Relaxed structures from a DFT study of interstitial H in amorphous In-Zn oxide (In:Zn = 2:1)

They can include metastable forms and reference structures, such as a clean host or a free molecule. Learned potentials proposed many of the starting structures, and made any amorphous part.

A periodic cell (HIn48O96Zn24, charge +1), relaxed in r2SCAN:
169
Lattice="12.9793 0 0 0 12.9793 0 0 0 12.9793" pbc="T T T"
O 10.562 5.178 0.095
In 7.406 1.6 0.283
Zn 10.337 3.268 0.416
In 12.55 11.016 0.428
O 0.35 1.762 0.521
In 4.292 7.643 0.504
In 10.311 8.667 0.568
O 10.925 12.488 0.559
O 4.732 5.624 0.679
O 2.197 7.027 0.653
Zn 7.685 6.822 0.756
O 12.067 7.299 0.793
Zn 7.103 9.971 0.795
O 8.956 10.455 0.785
O 5.285 1.383 0.982
O 8.534 3.1 1.074
In 2.683 4.919 1.079
O 6.304 8.212 1.056
O 4 9.684 1.104
Zn 1.889 0.562 1.268
O 7.675 0.145 1.785
In 5.644 12.366 1.816
Zn 0.695 7.331 1.94
O 9.283 7.401 1.936
O 11.394 9.933 1.889
O 0.777 12.006 1.916
In 0.288 3.197 2.018
In 2.29 10.461 1.955
O 11.213 3.734 2.204
In 10.858 5.938 2.2
O 3.513 12.452 2.242
In 9.808 11.852 2.299
O 2.115 2.055 2.537
O 1.03 5.158 2.536
O 7.268 5.743 2.527
Zn 8.329 4.129 2.669
O 6.422 10.626 2.716
In 4.197 2.054 2.757
O 3.858 4.127 2.816
In 5.271 5.608 2.835
O 3.971 7.275 2.944
In 5.096 9.059 2.918
O 1.148 8.966 2.999
O 9.934 0.839 3.372
O 12.143 7.079 3.512
Zn 12.813 12.812 3.482
O 12.715 1.826 3.65
In 12.066 9.329 3.746
O 5.682 0.768 3.838
In 7.819 0.929 3.819
In 8.353 7.144 3.908
In 10.784 2.631 4.031
O 9.616 5.426 3.955
O 3.467 10.141 3.954
O 11.444 11.556 3.959
O 8.603 11.755 4.057
Zn 3.004 12.202 4.078
Zn 2.582 8.181 4.24
O 8.282 2.998 4.254
O 6.477 8.215 4.31
In 0.415 5.679 4.498
In 7.466 10.151 4.576
O 9.197 8.938 4.693
O 1.289 12.888 4.849
In 1.442 2.096 4.864
O 3.597 2.1 4.864
O 5.627 4.906 4.867
O 11.908 4.234 5.064
In 10.147 12.506 5.335
O 1.679 4.235 5.422
Zn 7.475 4.357 5.437
In 3.778 4.121 5.49
Zn 4.813 0.756 5.646
O 1.418 7.204 5.623
O 3.967 8.171 5.797
O 12.034 9.298 5.792
O 10.747 1.501 5.938
O 7.692 6.307 5.884
O 3.587 12.234 5.941
O 8.101 0.589 6.01
In 10.353 5.167 6.02
In 5.635 6.883 5.958
In 4.072 10.216 6.094
O 6.249 10.711 6.19
In 10.124 9.148 6.564
Zn 0.5 8.61 6.788
In 1.509 12.161 6.818
O 10.18 7.026 6.915
O 0.835 2.242 7.019
O 8.79 4.03 6.975
O 4.111 5.627 6.973
Zn 2.823 7.07 7.014
O 1.9 10.081 7.023
O 9.925 11.233 6.977
Zn 6.86 12.565 7.06
In 9.12 1.993 7.23
Zn 0.647 4.277 7.222
Zn 12.11 1.417 7.315
H 4.306 2.199 7.424
O 3.642 2.925 7.364
O 5.314 0.787 7.607
Zn 8.111 7.109 7.626
O 12.619 12.551 7.66
O 11.806 4.741 7.871
O 6.058 7.601 7.905
O 8.464 9.132 8.024
In 6.412 9.699 8.206
O 4.385 10.423 8.233
O 0.061 7.686 8.47
O 2.325 0.02 8.618
O 10.806 1.919 8.698
O 6.219 3.895 8.683
O 1.907 4.829 8.695
In 11.165 6.651 8.721
In 2.089 2.123 8.754
In 4.12 4.487 8.815
O 7.031 11.659 8.778
O 8.041 1.328 8.891
Zn 8.03 4.51 8.855
O 2.964 7.767 8.886
In 9.111 11.27 8.852
In 4.292 12.394 9.035
In 2.493 9.809 9.099
In 6.115 1.968 9.421
O 8.725 6.363 9.37
Zn 1.392 6.546 9.419
O 10.564 8.579 9.474
In 12.519 12.257 9.656
In 11.566 3.561 9.761
O 0.614 10.425 9.779
In 4.903 7.561 9.871
O 3.822 2.493 9.966
O 0.507 2.515 10.127
O 10.448 12.391 10.105
O 9.263 3.737 10.191
O 6.426 8.892 10.249
In 8.532 8.453 10.308
In 9.449 1.519 10.422
In 12.335 8.931 10.404
O 11.453 5.537 10.525
O 4.585 5.634 10.486
O 5.442 0.258 10.562
O 3.362 11.098 10.631
O 8.459 10.573 10.758
O 0.642 7.384 11.123
Zn 6.895 11.938 11.056
In 9.252 5.506 11.429
O 6.27 2.655 11.646
O 3.833 8.446 11.574
Zn 1.927 11.882 11.649
O 0.039 12.479 11.64
O 8.316 0.326 11.796
O 10.912 2.3 11.767
In 4.39 1.593 11.982
In 1.508 2.656 11.951
In 5.563 4.607 12.013
O 11.332 9.927 12.022
O 9.173 7.617 12.091
Zn 4.485 10.282 12.073
In 9.728 11.558 12.055
Zn 1.892 8.397 12.215
O 2.568 0.654 12.336
O 7.35 5.58 12.279
In 12.503 5.907 12.308
Zn 11.936 0.892 12.56
O 3.391 3.425 12.641
O 5.988 11.3 12.763
O 0.811 4.413 12.929
O 1.472 10.202 12.881

A periodic cell (HIn48O96Zn24, charge +1), relaxed in HSE06:
169
Lattice="12.9793 0 0 0 12.9793 0 0 0 12.9793" pbc="T T T"
O 10.568 5.152 0.088
In 7.403 1.596 0.293
Zn 10.337 3.255 0.439
O 0.383 1.75 0.537
In 4.332 7.641 0.466
In 12.547 11.004 0.465
O 4.773 5.637 0.62
O 2.248 6.997 0.601
In 10.335 8.649 0.605
O 10.918 12.485 0.582
Zn 7.697 6.824 0.76
O 12.082 7.224 0.824
Zn 7.133 9.992 0.792
O 8.997 10.473 0.827
O 5.294 1.359 0.98
In 2.733 4.916 1.005
O 6.326 8.229 1.027
O 8.53 3.09 1.073
O 4 9.653 1.084
Zn 1.932 0.531 1.278
O 7.672 0.156 1.806
In 5.622 12.354 1.813
Zn 0.75 7.251 1.903
O 11.505 9.826 1.882
In 2.29 10.412 1.939
O 0.791 11.972 1.927
In 0.377 3.204 2.005
O 9.314 7.365 1.962
O 11.303 3.729 2.2
In 10.848 5.883 2.206
O 3.493 12.354 2.189
In 9.683 12.035 2.288
O 1.095 5.166 2.545
O 7.234 5.783 2.519
O 2.175 2.012 2.562
O 3.903 4.111 2.67
Zn 8.204 4.085 2.674
O 6.419 10.624 2.696
In 4.249 2.084 2.777
In 5.246 5.62 2.82
O 3.981 7.29 2.912
In 5.104 9.055 2.888
O 1.178 8.883 2.978
O 9.782 1.055 3.428
Zn 12.834 12.778 3.488
O 12.799 1.827 3.642
O 12.095 7.002 3.556
In 12.097 9.194 3.701
O 5.574 0.648 3.809
O 11.306 11.695 3.846
In 7.693 0.981 3.869
O 9.542 5.298 3.945
In 8.325 7.108 3.901
In 10.943 2.64 4.038
O 3.481 10.121 3.951
Zn 3.021 12.169 4.049
O 7.545 3.039 4.141
O 8.532 11.828 4.073
Zn 2.611 8.168 4.241
O 6.467 8.237 4.304
In 0.436 5.667 4.497
In 7.455 10.165 4.55
O 9.148 8.919 4.674
In 1.506 2.081 4.87
O 3.644 2.185 4.888
O 5.472 5.074 4.875
O 1.305 12.883 4.856
O 11.899 4.262 5.085
In 10.085 12.555 5.324
O 1.677 4.23 5.433
Zn 7.348 4.385 5.465
In 3.756 4.172 5.603
O 1.417 7.197 5.625
Zn 4.769 0.768 5.665
O 12.03 9.323 5.723
O 3.951 8.194 5.82
O 10.76 1.515 5.949
O 7.67 6.309 5.884
O 3.579 12.223 5.924
O 8.104 0.637 6.041
In 10.313 5.172 6.004
In 5.62 6.942 5.961
In 4.096 10.228 6.096
O 6.265 10.714 6.189
In 10.115 9.163 6.496
Zn 0.481 8.624 6.768
In 1.524 12.161 6.82
O 8.77 4.012 6.93
O 10.194 7.039 6.889
O 0.853 2.236 7.022
Zn 2.82 7.084 7.034
O 1.896 10.092 7.035
O 9.939 11.239 6.951
O 4.118 5.654 7.077
Zn 6.875 12.577 7.081
Zn 0.634 4.266 7.247
Zn 12.125 1.395 7.327
In 9.145 2.004 7.265
O 3.647 2.929 7.404
H 4.316 2.214 7.457
O 5.319 0.783 7.615
Zn 8.118 7.136 7.622
O 12.661 12.55 7.699
O 11.781 4.739 7.878
O 6.067 7.65 7.885
O 8.5 9.148 8.009
In 6.442 9.722 8.208
O 4.405 10.445 8.234
O 0.045 7.687 8.45
O 2.356 0.03 8.596
O 10.816 1.912 8.713
O 6.217 3.892 8.724
O 1.896 4.841 8.711
In 11.163 6.655 8.706
In 2.087 2.111 8.767
In 9.152 11.219 8.846
O 7.093 11.659 8.781
O 8.053 1.374 8.921
In 4.105 4.481 8.873
Zn 8.041 4.498 8.862
O 2.958 7.8 8.904
In 4.295 12.402 9.047
In 2.497 9.833 9.091
In 6.119 1.969 9.43
O 8.733 6.363 9.358
Zn 1.378 6.567 9.42
O 10.569 8.549 9.514
In 12.511 12.215 9.675
In 11.561 3.566 9.757
In 4.909 7.579 9.844
O 0.605 10.397 9.782
O 3.818 2.487 9.967
O 0.515 2.537 10.13
O 10.454 12.358 10.102
O 9.297 3.742 10.19
O 6.46 8.87 10.222
In 8.547 8.441 10.332
In 9.466 1.51 10.439
In 12.328 8.92 10.431
O 11.471 5.538 10.519
O 4.636 5.66 10.485
O 5.45 0.268 10.555
O 3.355 11.102 10.622
O 8.488 10.557 10.766
O 0.625 7.385 11.134
Zn 6.925 11.955 11.06
In 9.293 5.512 11.422
O 3.861 8.452 11.554
O 0.033 12.464 11.645
O 6.263 2.662 11.666
Zn 1.924 11.872 11.67
O 8.336 0.326 11.816
O 10.912 2.274 11.784
In 4.391 1.609 11.987
In 1.501 2.636 11.952
In 5.637 4.633 11.984
O 11.341 9.922 12.05
O 9.209 7.622 12.109
Zn 4.487 10.29 12.074
In 9.75 11.53 12.067
Zn 1.919 8.389 12.197
O 2.582 0.649 12.326
O 7.408 5.585 12.265
In 12.503 5.879 12.309
Zn 11.955 0.881 12.583
O 3.365 3.41 12.6
O 6.001 11.303 12.757
O 0.82 4.401 12.937
O 1.466 10.19 12.881

A periodic cell (HIn48O96Zn24, charge -1), relaxed in r2SCAN:
169
Lattice="12.9793 0 0 0 12.9793 0 0 0 12.9793" pbc="T T T"
O 10.574 5.15 0.092
In 7.419 1.576 0.276
Zn 10.32 3.243 0.432
O 0.356 1.746 0.523
In 4.259 7.647 0.509
In 12.547 10.976 0.458
O 4.724 5.637 0.584
O 2.162 7.003 0.632
In 10.304 8.636 0.565
O 10.925 12.449 0.562
Zn 7.652 6.77 0.767
O 12.07 7.274 0.79
Zn 7.112 9.926 0.794
O 8.964 10.417 0.766
O 5.315 1.327 0.935
In 2.673 4.887 0.996
O 8.519 3.084 1.106
O 6.289 8.182 1.059
O 3.985 9.691 1.119
Zn 1.894 0.551 1.291
O 7.766 0.098 1.753
In 5.689 12.363 1.84
O 9.248 7.367 1.911
O 11.41 9.87 1.882
O 0.76 12.001 1.921
In 0.292 3.175 2.022
Zn 0.7 7.324 1.953
In 2.314 10.513 2.034
O 11.219 3.707 2.2
In 10.858 5.922 2.18
In 9.706 11.904 2.254
O 3.512 12.441 2.257
O 1.027 5.131 2.53
O 7.22 5.697 2.507
O 2.113 2.026 2.566
O 3.878 4.059 2.605
Zn 8.304 4.106 2.731
O 6.45 10.588 2.708
In 4.232 2.027 2.761
In 5.199 5.603 2.763
O 3.931 7.307 2.888
In 5.087 9.061 2.926
O 1.172 8.972 3.024
O 9.912 0.799 3.391
O 12.159 7.071 3.491
Zn 12.83 12.785 3.509
O 5.7 0.717 3.629
O 12.689 1.806 3.654
In 12.077 9.33 3.749
In 7.782 0.928 3.857
O 9.614 5.417 3.886
In 8.289 7.062 3.907
In 10.751 2.606 4.032
O 3.515 10.195 3.989
O 11.461 11.522 3.966
O 8.596 11.703 4.057
Zn 3.219 12.374 4.158
O 8.368 2.977 4.301
Zn 2.59 8.181 4.26
O 6.458 8.182 4.319
In 0.383 5.653 4.501
In 7.467 10.104 4.584
O 9.156 8.845 4.711
In 1.431 2.1 4.84
O 3.582 2.111 4.844
O 5.383 5.093 4.779
O 1.339 12.888 4.83
O 11.847 4.232 5.067
In 10.139 12.457 5.325
O 1.653 4.234 5.43
In 3.768 4.105 5.644
O 1.418 7.18 5.623
Zn 7.173 4.059 5.662
O 3.945 8.201 5.814
O 12.022 9.237 5.79
O 10.726 1.456 5.94
O 7.641 6.112 5.875
In 5.604 6.876 5.944
O 8.113 0.49 6.023
In 10.208 5.106 5.958
H 6.135 2.883 6.125
In 4.055 10.27 6.118
O 3.611 12.342 6.051
O 6.237 10.662 6.194
Zn 4.419 1.27 6.365
In 10.114 9.078 6.565
Zn 0.508 8.59 6.782
In 1.508 12.171 6.804
O 10.15 6.958 6.886
O 0.813 2.197 6.989
Zn 2.82 7.065 7.022
O 1.891 10.084 7.017
O 9.941 11.162 6.961
Zn 6.809 12.497 7.038
O 8.803 3.972 7.058
O 4.12 5.643 7.086
In 9.089 1.931 7.225
Zn 0.647 4.241 7.235
Zn 12.092 1.389 7.304
O 3.598 2.873 7.388
Zn 8.077 7.02 7.589
O 12.609 12.517 7.642
O 5.387 0.612 7.852
O 11.814 4.691 7.886
O 6.058 7.576 7.887
O 8.444 9.058 7.997
In 6.409 9.665 8.212
O 4.378 10.398 8.271
O 0.052 7.659 8.455
O 10.807 1.872 8.707
In 2.114 2.088 8.714
O 1.861 4.804 8.735
In 11.161 6.6 8.682
O 2.28 12.944 8.671
In 4.09 4.395 8.839
In 9.149 11.206 8.842
O 7.091 11.594 8.782
O 8.039 1.339 8.924
Zn 8.053 4.448 8.895
O 2.936 7.768 8.893
O 6.214 3.932 8.968
In 2.471 9.799 9.098
In 4.253 12.347 9.166
O 8.749 6.331 9.35
In 6.089 1.926 9.447
Zn 1.381 6.525 9.427
O 10.565 8.572 9.396
In 11.578 3.535 9.744
In 12.562 12.274 9.65
O 0.598 10.406 9.774
In 4.872 7.524 9.859
O 3.808 2.406 10.01
O 0.5 2.436 10.097
O 10.475 12.343 10.091
O 9.313 3.712 10.223
O 6.423 8.826 10.245
In 8.534 8.4 10.266
In 9.468 1.486 10.426
In 12.311 8.91 10.375
O 11.47 5.528 10.515
O 4.469 5.625 10.498
O 5.46 0.203 10.658
O 3.33 11.055 10.677
O 8.486 10.51 10.754
O 0.633 7.393 11.118
Zn 6.928 11.892 11.059
In 9.282 5.494 11.424
O 3.819 8.445 11.575
O 0.03 12.454 11.649
O 6.288 2.64 11.67
Zn 1.911 11.851 11.711
O 8.346 0.282 11.795
O 10.909 2.258 11.798
In 1.5 2.603 11.918
In 5.591 4.604 11.925
In 4.393 1.568 12.007
O 9.243 7.596 12.035
O 11.346 9.895 12.02
In 9.756 11.514 12.034
Zn 4.484 10.268 12.109
O 7.363 5.597 12.234
Zn 1.875 8.407 12.219
In 12.513 5.896 12.298
O 2.564 0.613 12.364
Zn 11.938 0.859 12.585
O 3.357 3.385 12.593
O 6.015 11.248 12.769
O 0.8 4.382 12.887
O 1.476 10.193 12.925

A periodic cell (HIn48O96Zn24, charge -1), relaxed in HSE06:
169
Lattice="12.9793 0 0 0 12.9793 0 0 0 12.9793" pbc="T T T"
O 10.564 5.145 0.096
In 7.396 1.58 0.27
Zn 10.307 3.243 0.441
O 0.345 1.753 0.533
In 4.26 7.641 0.515
In 12.545 10.966 0.47
O 4.721 5.639 0.556
O 2.168 6.994 0.642
In 10.306 8.633 0.571
O 10.919 12.427 0.562
Zn 7.65 6.781 0.769
O 12.061 7.252 0.785
Zn 7.109 9.942 0.796
O 8.973 10.425 0.776
O 5.301 1.313 0.917
In 2.67 4.88 0.977
O 8.505 3.064 1.108
O 6.284 8.193 1.054
O 3.973 9.679 1.118
Zn 1.898 0.548 1.287
O 7.755 0.115 1.755
In 5.683 12.379 1.846
Zn 0.693 7.317 1.95
O 9.252 7.369 1.911
O 11.453 9.824 1.871
O 0.767 11.993 1.923
In 0.294 3.165 2.04
In 2.314 10.505 2.026
O 11.222 3.707 2.215
In 10.857 5.923 2.18
In 9.657 11.955 2.234
O 3.518 12.419 2.262
O 3.907 4.042 2.538
O 1.049 5.09 2.546
O 7.199 5.702 2.51
O 2.116 2.006 2.576
Zn 8.295 4.111 2.717
In 5.183 5.601 2.75
O 6.43 10.602 2.706
In 4.224 2.031 2.764
O 3.944 7.314 2.869
In 5.083 9.066 2.914
O 1.18 8.975 3.022
O 9.902 0.81 3.398
O 12.184 7.047 3.476
Zn 12.839 12.781 3.521
O 5.713 0.755 3.607
O 12.7 1.818 3.677
In 12.103 9.333 3.737
In 7.782 0.954 3.867
O 9.6 5.446 3.875
In 8.266 7.068 3.891
In 10.762 2.602 4.045
O 3.518 10.183 3.991
O 11.458 11.521 3.959
O 8.59 11.705 4.049
Zn 3.193 12.355 4.157
O 8.381 2.989 4.294
Zn 2.599 8.18 4.263
O 6.448 8.191 4.303
In 0.387 5.635 4.5
In 7.451 10.112 4.569
O 9.109 8.839 4.725
O 3.577 2.13 4.848
O 5.319 5.134 4.763
In 1.438 2.103 4.86
O 1.336 12.898 4.859
O 11.812 4.254 5.073
In 10.132 12.444 5.311
O 1.653 4.231 5.44
O 1.423 7.168 5.62
In 3.77 4.107 5.671
Zn 7.19 4.069 5.667
O 3.948 8.207 5.819
O 12.002 9.201 5.763
O 10.73 1.427 5.946
In 10.173 5.133 5.931
O 7.632 6.107 5.866
In 5.602 6.882 5.933
O 8.116 0.504 6.02
O 3.615 12.328 6.04
H 6.104 2.926 6.109
In 4.066 10.267 6.118
O 6.242 10.656 6.187
Zn 4.387 1.264 6.381
In 10.098 9.076 6.538
Zn 0.498 8.583 6.769
In 1.527 12.173 6.819
O 10.143 6.957 6.898
O 0.82 2.196 7.007
Zn 2.837 7.056 7.024
O 1.888 10.091 7.021
O 9.954 11.156 6.956
Zn 6.81 12.498 7.031
O 8.825 3.961 7.051
O 4.142 5.641 7.102
In 9.107 1.925 7.231
Zn 12.098 1.375 7.316
Zn 0.672 4.241 7.265
O 3.588 2.873 7.398
Zn 8.071 7.025 7.595
O 12.647 12.519 7.679
O 5.392 0.61 7.851
O 11.84 4.697 7.916
O 6.067 7.6 7.856
O 8.468 9.074 8.011
In 6.422 9.668 8.205
O 4.388 10.404 8.265
O 0.052 7.657 8.452
O 2.329 12.958 8.65
O 10.809 1.873 8.718
In 2.12 2.084 8.731
O 1.895 4.835 8.736
In 11.177 6.595 8.677
In 4.103 4.39 8.844
In 9.144 11.187 8.832
O 7.105 11.591 8.768
O 8.048 1.368 8.93
Zn 8.063 4.431 8.901
O 2.947 7.791 8.897
O 6.221 3.909 8.963
In 2.473 9.812 9.085
In 4.272 12.341 9.164
In 6.086 1.919 9.441
O 8.723 6.327 9.358
Zn 1.39 6.546 9.434
O 10.575 8.523 9.438
In 11.573 3.542 9.737
In 12.526 12.215 9.66
O 0.592 10.378 9.774
In 4.873 7.536 9.851
O 3.815 2.414 10.003
O 0.514 2.486 10.1
O 10.46 12.317 10.082
O 9.331 3.719 10.235
O 6.435 8.809 10.217
In 8.541 8.396 10.27
In 9.469 1.492 10.43
In 12.311 8.892 10.394
O 11.464 5.529 10.52
O 4.526 5.633 10.474
O 5.456 0.215 10.652
O 3.324 11.052 10.664
O 8.489 10.506 10.752
O 0.627 7.39 11.131
Zn 6.933 11.91 11.077
In 9.294 5.507 11.421
O 3.831 8.431 11.585
O 0.02 12.446 11.636
O 6.265 2.656 11.683
Zn 1.906 11.854 11.705
O 8.349 0.291 11.801
O 10.893 2.235 11.811
In 1.47 2.61 11.932
In 5.624 4.629 11.914
In 4.373 1.591 11.998
O 9.238 7.605 12.042
O 11.349 9.895 12.025
In 9.758 11.498 12.03
Zn 4.472 10.264 12.115
O 7.391 5.586 12.247
Zn 1.884 8.398 12.229
In 12.498 5.884 12.299
O 2.556 0.619 12.357
Zn 11.937 0.845 12.593
O 3.314 3.377 12.582
O 6.007 11.25 12.768
O 0.788 4.392 12.892
O 1.469 10.194 12.926

A periodic cell (HIn48O96Zn24, charge +1), relaxed in r2SCAN:
169
Lattice="12.9793 0 0 0 12.9793 0 0 0 12.9793" pbc="T T T"
O 10.602 5.142 0.081
In 7.439 1.599 0.314
In 4.353 7.652 0.434
Zn 10.402 3.243 0.452
O 2.262 7.012 0.526
In 12.556 11.014 0.476
O 0.471 1.76 0.563
O 4.795 5.655 0.632
In 10.331 8.642 0.616
O 10.936 12.516 0.606
Zn 7.695 6.794 0.759
O 12.1 7.231 0.839
Zn 7.152 9.966 0.817
O 9 10.468 0.842
O 5.321 1.378 1.013
In 2.757 4.932 0.958
O 6.346 8.213 1.035
O 8.6 3.088 1.087
O 4.006 9.65 1.072
Zn 1.996 0.53 1.302
O 7.677 0.145 1.827
Zn 0.807 7.289 1.836
In 5.62 12.342 1.809
O 11.495 9.839 1.884
O 0.797 11.991 1.918
In 0.447 3.216 2.037
O 9.313 7.335 1.972
In 2.293 10.414 1.955
O 11.367 3.736 2.199
In 10.86 5.865 2.192
O 3.492 12.32 2.159
In 9.666 12.054 2.294
O 1.074 5.25 2.475
O 7.225 5.771 2.526
O 2.241 1.977 2.638
O 3.877 4.111 2.627
Zn 8.175 4.052 2.676
O 6.431 10.605 2.698
In 4.344 2.127 2.887
In 5.228 5.614 2.852
O 3.946 7.287 2.909
In 5.102 9.039 2.889
O 1.162 8.861 2.969
O 9.726 1.123 3.468
Zn 12.837 12.785 3.469
O 12.79 1.825 3.631
O 11.967 7.004 3.635
In 12.058 9.181 3.705
O 11.29 11.735 3.823
O 5.497 0.564 3.866
In 7.626 0.978 3.895
O 9.53 5.148 3.913
In 8.331 7.074 3.899
In 10.946 2.685 4.048
O 7.222 3.034 4.02
O 3.482 10.12 3.951
Zn 3.126 12.201 4.048
O 8.514 11.839 4.088
Zn 2.611 8.17 4.243
O 6.47 8.209 4.311
In 0.442 5.742 4.448
In 7.469 10.143 4.54
O 9.183 8.908 4.634
In 1.55 2.046 4.832
O 1.335 12.848 4.8
O 5.397 5.083 4.915
O 3.698 2.245 5.032
O 1.632 4.208 5.246
O 11.931 4.301 5.18
In 10.075 12.593 5.314
Zn 7.251 4.313 5.45
O 1.398 7.251 5.6
In 3.658 4.243 5.728
O 12.033 9.413 5.723
Zn 4.74 0.838 5.836
O 3.927 8.171 5.837
O 7.696 6.25 5.861
O 3.582 12.23 5.949
O 8.074 0.662 6.042
O 10.766 1.544 5.96
In 10.218 5.193 5.994
In 5.627 6.952 5.97
In 4.08 10.212 6.101
O 6.258 10.683 6.175
In 10.113 9.205 6.49
Zn 0.466 8.658 6.748
O 8.711 3.944 6.849
In 1.51 12.128 6.772
O 0.799 2.182 6.942
Zn 0.183 4.114 6.892
O 10.153 7.084 6.861
O 9.903 11.284 6.945
Zn 2.754 7.032 7.043
O 1.896 10.069 7.032
Zn 6.881 12.498 7.015
O 4.209 5.741 7.196
Zn 12.123 1.304 7.319
In 9.167 1.974 7.305
O 3.155 3.426 7.613
Zn 8.13 7.146 7.605
O 5.37 0.679 7.673
O 12.637 12.462 7.668
O 11.491 4.709 7.864
O 6.124 7.626 7.902
O 8.503 9.157 7.997
H 2.114 4.7 8.059
O 1.352 5.324 8.092
In 6.445 9.706 8.212
O 4.4 10.393 8.246
O 12.871 7.854 8.448
O 6.449 3.7 8.574
O 2.333 12.919 8.611
In 2.168 2.015 8.692
In 11.072 6.669 8.713
O 10.897 1.86 8.751
In 4.511 4.34 8.837
Zn 8.181 4.475 8.806
O 7.073 11.636 8.76
O 2.909 7.791 8.911
In 9.137 11.261 8.859
O 8.166 1.204 8.953
In 2.491 9.842 9.104
In 4.323 12.36 9.076
O 8.766 6.327 9.342
In 6.214 1.803 9.406
Zn 1.239 6.758 9.381
O 10.484 8.555 9.576
In 12.555 12.249 9.68
In 11.601 3.57 9.752
In 4.88 7.548 9.808
O 4.002 2.354 9.914
O 0.632 10.428 9.851
O 0.662 2.679 10.05
O 10.49 12.334 10.129
O 9.339 3.7 10.196
O 6.429 8.858 10.252
O 4.721 5.592 10.442
In 8.501 8.443 10.373
In 12.278 8.971 10.41
In 9.544 1.478 10.486
O 11.515 5.547 10.51
O 5.514 0.163 10.616
O 3.373 11.104 10.651
O 8.464 10.571 10.792
O 0.606 7.431 11.125
Zn 6.954 11.897 11.119
In 9.292 5.479 11.435
O 3.86 8.455 11.516
O 6.35 2.617 11.647
Zn 1.939 11.873 11.689
O 0.065 12.514 11.662
O 11.015 2.296 11.795
O 8.386 0.312 11.859
In 1.566 2.62 11.928
In 4.465 1.563 11.979
In 5.619 4.56 12.039
O 9.172 7.594 12.147
O 11.333 9.935 12.068
Zn 4.509 10.289 12.073
In 9.768 11.533 12.086
Zn 1.927 8.432 12.155
O 2.621 0.658 12.325
O 7.405 5.532 12.286
In 12.537 5.886 12.308
O 3.474 3.444 12.514
Zn 12.006 0.899 12.656
O 6.014 11.278 12.8
O 0.878 4.394 12.895
O 1.476 10.2 12.881
